Relaxed structures: Pm-3m Rb3AuO(110) on Pnna SnWO4(010)

2 cells of Rb3AuO(110) on 3 of SnWO4(010), with [001] along [100]; the film is strained by +1.9% and −3.3% in the plane and +1.5% along its normal. The learned potential PET-MAD placed the film on the substrate, for up to three pairs of terminations. DFT then relaxed up to 6 Å on each side of the interface, with the rest of the substrate held and the rest of the film rigid, and the same atoms of each slab alone.

The interface (12 Au, 108 O, 36 Rb, 24 Sn and 24 W atoms), relaxed in r2SCAN+rVV10:
204
Lattice="0 5.5638 0 -14.9392 0 0 0 0 60.48" pbc="T T F"
Sn -11.176 3.904 7.052
Sn -6.196 3.904 7.052
Sn -1.216 3.904 7.052
O -10.563 2.086 7.901
O -5.584 2.086 7.901
O -0.604 2.086 7.901
O -14.474 4.723 7.949
O -9.495 4.723 7.949
O -4.515 4.723 7.949
O -12.62 0.748 9.034
O -7.641 0.748 9.034
O -2.661 0.748 9.034
O -12.192 3.66 8.99
O -7.212 3.66 8.99
O -2.232 3.66 8.99
W -11.24 1.724 9.566
W -6.26 1.724 9.566
W -1.28 1.724 9.566
W -13.705 4.558 9.609
W -8.725 4.558 9.609
W -3.746 4.558 9.609
O -10.125 0.427 10.144
O -5.145 0.427 10.144
O -0.165 0.427 10.144
O -14.679 3.183 10.175
O -9.7 3.183 10.175
O -4.72 3.183 10.175
O -11.961 2.248 11.236
O -6.981 2.248 11.236
O -2.001 2.248 11.236
O -12.951 5.019 11.299
O -7.972 5.019 11.299
O -2.992 5.019 11.299
Sn -13.553 1.391 12.467
Sn -8.573 1.391 12.467
Sn -3.593 1.391 12.467
Sn -11.346 4.173 12.467
Sn -6.366 4.173 12.467
Sn -1.387 4.173 12.467
O -11.957 0.553 13.684
O -6.977 0.553 13.684
O -1.998 0.553 13.684
O -12.942 3.335 13.684
O -7.962 3.335 13.684
O -2.982 3.335 13.684
O -9.958 2.081 14.827
O -4.978 2.081 14.827
O 0.001 2.081 14.827
O -9.961 4.863 14.827
O -4.981 4.863 14.827
O -0.001 4.863 14.827
W -11.204 0.894 15.384
W -6.225 0.894 15.384
W -1.245 0.894 15.384
W -13.694 3.675 15.384
W -8.714 3.675 15.384
W -3.735 3.675 15.384
O -12.451 2.081 15.941
O -7.471 2.081 15.941
O -2.491 2.081 15.941
O -12.448 4.863 15.941
O -7.468 4.863 15.941
O -2.488 4.863 15.941
O -10.452 0.553 17.084
O -5.472 0.553 17.084
O -0.492 0.553 17.084
O -14.447 3.335 17.084
O -9.467 3.335 17.084
O -4.487 3.335 17.084
Sn -13.836 1.391 18.301
Sn -8.856 1.391 18.301
Sn -3.877 1.391 18.301
Sn -11.063 4.173 18.301
Sn -6.083 4.173 18.301
Sn -1.103 4.173 18.301
O -10.452 2.229 19.517
O -5.472 2.229 19.517
O -0.492 2.229 19.517
O -14.447 5.011 19.517
O -9.467 5.011 19.517
O -4.487 5.011 19.517
O -12.451 0.701 20.66
O -7.471 0.701 20.66
O -2.491 0.701 20.66
O -12.448 3.483 20.66
O -7.468 3.483 20.66
O -2.488 3.483 20.66
W -11.204 1.888 21.218
W -6.225 1.888 21.218
W -1.245 1.888 21.218
W -13.694 4.67 21.218
W -8.714 4.67 21.218
W -3.735 4.67 21.218
O -9.958 0.701 21.775
O -4.978 0.701 21.775
O 0.001 0.701 21.775
O -9.961 3.483 21.775
O -4.981 3.483 21.775
O -0.001 3.483 21.775
O -11.957 2.229 22.918
O -6.977 2.229 22.918
O -1.998 2.229 22.918
O -12.942 5.011 22.918
O -7.962 5.011 22.918
O -2.982 5.011 22.918
Sn -13.553 1.391 24.134
Sn -8.573 1.391 24.134
Sn -3.593 1.391 24.134
Sn -11.346 4.173 24.134
Sn -6.366 4.173 24.134
Sn -1.387 4.173 24.134
O -1.99 0.515 25.287
O -11.938 0.568 25.287
O -6.934 0.601 25.332
O -12.913 3.31 25.339
O -2.972 3.313 25.385
O -7.994 3.375 25.361
O -0.22 2.308 26.415
O -14.814 5.035 26.441
O -10.142 2.334 26.534
O -5.127 2.295 26.566
O -9.838 5.124 26.559
O -4.84 5.051 26.625
W -11.14 0.885 26.962
W -1.186 0.91 26.964
W -13.649 3.739 27.027
W -6.266 0.947 27.071
W -8.698 3.703 27.089
W -3.701 3.724 27.069
O -12.707 1.935 27.522
O -2.663 1.864 27.581
O -7.598 2.09 27.598
O -12.35 4.839 27.556
O -2.321 4.777 27.589
O -7.407 4.919 27.583
O -0.419 0.776 28.668
O -14.308 3.393 28.72
O -5.552 0.823 28.828
O -10.71 0.853 28.79
O -9.356 3.456 28.818
O -4.189 3.358 28.861
Sn -13.542 1.531 29.409
Sn -3.702 1.421 29.484
Sn -9.246 1.674 29.891
Rb -6.596 4.131 30.108
Rb -1.44 4.26 30.312
Au -10.743 1.958 32.191
Au -3.586 1.933 32.364
O -0.066 4.524 32.594
Rb -0.105 1.741 32.67
O -7.259 4.478 32.663
Rb -7.177 1.706 32.8
Rb -12.559 4.671 33.444
Rb -4.958 4.68 33.766
Rb -9.207 4.556 34.34
Rb -1.612 4.562 34.63
Rb -11.37 1.822 36.189
Au -7.635 1.822 36.189
Rb -3.9 1.822 36.189
Au -0.165 1.822 36.189
O -11.37 4.604 36.189
O -3.9 4.604 36.189
Rb -13.237 4.604 38.15
Rb -9.502 4.604 38.15
Rb -5.768 4.604 38.15
Rb -2.033 4.604 38.15
Au -11.37 1.822 40.11
Rb -7.635 1.822 40.11
Au -3.9 1.822 40.11
Rb -0.165 1.822 40.11
O -7.635 4.604 40.11
O -0.165 4.604 40.11
Rb -13.237 4.604 42.07
Rb -9.502 4.604 42.07
Rb -5.768 4.604 42.07
Rb -2.033 4.604 42.07
Rb -11.37 1.822 44.031
Au -7.635 1.822 44.031
Rb -3.9 1.822 44.031
Au -0.165 1.822 44.031
O -11.37 4.604 44.031
O -3.9 4.604 44.031
Rb -13.237 4.604 45.991
Rb -9.502 4.604 45.991
Rb -5.768 4.604 45.991
Rb -2.033 4.604 45.991
Au -11.37 1.822 47.951
Rb -7.635 1.822 47.951
Au -3.9 1.822 47.951
Rb -0.165 1.822 47.951
O -7.635 4.604 47.951
O -0.165 4.604 47.951
Rb -12.935 4.604 49.598
Rb -5.466 4.604 49.598
Rb -9.263 4.612 50.155
Rb -1.793 4.612 50.155
Au -14.781 1.837 51.52
Au -7.311 1.837 51.52
Rb -10.979 1.827 51.925
Rb -3.51 1.827 51.925
O -11.476 4.603 51.875
O -4.006 4.603 51.875
Rb -13.527 4.612 53.318
Rb -6.057 4.612 53.318

The strained slab of Pm-3m Rb3AuO(110) alone (12 Au, 12 O and 36 Rb atoms), relaxed in r2SCAN+rVV10:
60
Lattice="0 5.5638 0 -14.9392 0 0 0 0 35.84" pbc="T T F"
Rb -9.742 4.621 6.736
Rb -2.271 4.621 6.737
Rb -14.641 1.839 8.086
Rb -7.17 1.839 8.08
O -7.668 4.621 8.125
O -0.198 4.621 8.127
Au -10.947 1.84 8.489
Au -3.479 1.839 8.489
Rb -12.899 4.622 9.814
Rb -5.432 4.621 9.816
Rb -9.098 4.619 10.409
Rb -1.628 4.619 10.411
Rb -11.292 1.84 12.038
Au -7.557 1.84 12.038
Rb -3.823 1.84 12.038
Au -0.088 1.84 12.038
O -11.292 4.622 12.038
O -3.823 4.622 12.038
Rb -13.16 4.622 13.998
Rb -9.425 4.622 13.998
Rb -5.69 4.622 13.998
Rb -1.955 4.622 13.998
Au -11.292 1.84 15.959
Rb -7.557 1.84 15.959
Au -3.823 1.84 15.959
Rb -0.088 1.84 15.959
O -7.557 4.622 15.959
O -0.088 4.622 15.959
Rb -13.16 4.622 17.919
Rb -9.425 4.622 17.919
Rb -5.69 4.622 17.919
Rb -1.955 4.622 17.919
Rb -11.292 1.84 19.879
Au -7.557 1.84 19.879
Rb -3.823 1.84 19.879
Au -0.088 1.84 19.879
O -11.292 4.622 19.879
O -3.823 4.622 19.879
Rb -13.16 4.622 21.84
Rb -9.425 4.622 21.84
Rb -5.69 4.622 21.84
Rb -1.955 4.622 21.84
Au -11.292 1.84 23.8
Rb -7.557 1.84 23.8
Au -3.823 1.84 23.8
Rb -0.088 1.84 23.8
O -7.557 4.622 23.8
O -0.088 4.622 23.8
Rb -12.858 4.622 25.447
Rb -5.388 4.622 25.447
Rb -9.185 4.63 26.003
Rb -1.716 4.63 26.003
Au -14.703 1.855 27.369
Au -7.234 1.855 27.369
O -11.398 4.621 27.723
O -3.929 4.621 27.723
Rb -10.902 1.845 27.774
Rb -3.432 1.845 27.774
Rb -13.45 4.63 29.167
Rb -5.98 4.63 29.167
